Relaxed structures from a DFT study of the etch step (*O)Si(CH3)3 + H2O(g) → (*O)Si(CH3)2(OH) + CH4(g) (H2O replacing CH3) on α-cristobalite SiO2(101) with 2.4 OSiMe3 and 2.4 OH per nm²

They can include metastable forms and reference structures, such as a clean host or a free molecule. Learned potentials proposed many of the starting structures, and made any amorphous part.

A slab (C11H46O65Si36), relaxed in r2SCAN+rVV10 with the first 40 atoms held:
158
Lattice="12.8567 0 0 -2.0524 12.6918 0 0 0 27.5" pbc="T T F"
H 7.08 2.814 6
H 3.353 5.987 6
H -0.375 9.16 6
H 8.755 12.333 6
H 1.73 0.184 6.474
H 10.859 3.357 6.474
H 7.132 6.53 6.474
H 3.405 9.703 6.474
O 5.86 1.102 7.332
O 2.133 4.275 7.332
O 11.262 7.448 7.332
O 7.535 10.621 7.332
Si 6.589 2.542 7.355
Si 2.862 5.715 7.355
Si -0.866 8.888 7.355
Si 8.264 12.061 7.355
Si 2.254 0.295 7.843
O 9.267 0.518 7.773
Si 11.383 3.467 7.843
O 5.539 3.691 7.773
Si 7.656 6.64 7.843
O 1.812 6.864 7.773
Si 3.929 9.813 7.843
O 10.941 10.037 7.773
O 0 2.816 7.898
O 9.129 5.989 7.898
O 5.402 9.162 7.898
O 1.675 12.335 7.898
Si 5.232 0.017 8.345
O 2.383 1.84 8.29
Si 1.505 3.19 8.345
O 11.512 5.013 8.29
Si 10.634 6.363 8.345
O 7.785 8.186 8.29
Si 6.907 9.536 8.345
O 4.058 11.358 8.29
O 7.806 2.577 8.414
O 4.078 5.75 8.414
O 0.351 8.923 8.414
O 9.481 12.096 8.414
Si 9.102 1.723 8.839
Si 5.376 4.891 8.849
Si 1.65 8.066 8.848
Si 10.777 11.238 8.845
O 10.411 2.67 8.866
O 6.681 5.845 8.866
O 2.955 9.019 8.864
O -0.773 12.19 8.866
O 5.296 0.64 9.841
O 1.517 3.809 9.845
O 10.702 6.999 9.823
O 6.908 10.14 9.843
O 8.878 1.147 10.327
O 5.179 4.287 10.333
O 1.459 7.484 10.337
O 10.56 10.651 10.333
O 9.561 5.112 11.233
Si 4.844 0.228 11.335
O 0.451 1.933 11.314
Si 10.233 6.579 11.304
O 2.141 11.445 11.253
Si 1.099 3.413 11.355
O 5.885 8.287 11.43
Si 6.506 9.769 11.36
O 11.074 0.601 11.672
O -0.1 10.137 11.705
Si 9.59 1.219 11.772
O 7.356 3.756 11.755
Si 5.851 4.344 11.803
O 3.632 6.953 11.75
Si 2.139 7.553 11.805
O 9.117 7.632 11.804
Si -1.605 10.697 11.792
O 3.729 1.26 11.881
O 5.43 10.833 11.915
O 0.009 4.447 11.955
Si 12.535 0.903 12.295
O 9.693 2.732 12.342
O 2.384 3.466 12.328
Si 8.843 4.107 12.283
O 11.487 6.639 12.311
O 7.825 9.887 12.287
Si 1.379 10.452 12.282
O 6.091 0.285 12.368
O 5.933 5.856 12.359
Si 5.091 7.245 12.391
O 2.194 9.069 12.366
O -1.553 12.207 12.378
O 8.71 0.342 12.795
O 4.968 3.426 12.796
O 1.238 6.656 12.793
Si 9.017 8.912 12.778
O 10.392 9.757 12.786
Si 3.61 2.551 12.852
Si -0.114 5.782 12.869
Si 5.323 12.131 12.866
O 12.44 1.468 13.812
O 8.854 4.735 13.782
O 1.324 11.103 13.771
H 12.075 2.347 13.95
H 8.467 5.608 13.905
O 4.874 7.765 13.891
H 0.898 11.962 13.856
O 8.678 8.367 14.26
O 3.339 2.038 14.355
O -0.361 5.398 14.409
H 5.514 8.281 14.418
O 5.197 11.669 14.412
H 5.764 1.774 14.799
H 7.522 1.929 14.799
H -0.222 8.528 14.772
H 10.931 8.073 14.885
H 8.696 11.509 14.919
H 3.561 5.079 15.05
H 6.145 10.229 14.961
C 6.662 1.591 15.386
H 0.75 3.582 15.358
C -0.968 8.035 15.402
O 6.484 9.404 15.354
H 10.095 10.61 15.5
H 5.015 4.232 15.567
Si 8.106 9.192 15.578
C 9.033 10.796 15.678
Si 3.057 2.771 15.831
C 3.962 4.397 15.805
Si -0.454 6.296 15.814
Si 4.847 12.493 15.836
H 1.948 6.829 15.94
H 2.533 11.609 15.934
H 0.767 1.924 15.97
C 1.222 2.911 16.076
H 6.622 2.222 16.277
H -1.052 8.625 16.32
H 10.184 5.378 16.37
H 9.235 0.202 16.59
C 1.212 6.411 16.631
H 3.719 10.501 16.609
C 3.422 11.554 16.562
H 8.932 11.276 16.652
H 3.909 4.911 16.767
C 11.154 5.414 16.872
H 7.77 7.145 16.884
H 1.59 5.457 16.992
C 8.311 8.083 17.036
C 6.294 12.411 17.001
H 1 3.276 17.081
H 11.467 4.383 17.053
H 3.203 0.693 17.164
H 4.743 1.553 17.237
C 3.664 1.682 17.211
H 9.362 7.841 17.198
H 6.547 11.389 17.288
H 1.146 7.09 17.486
H 3.168 11.878 17.571
H 11.023 5.9 17.842
H 8.073 0.259 17.913
H 7.922 8.548 17.944
H 3.359 2.137 18.158
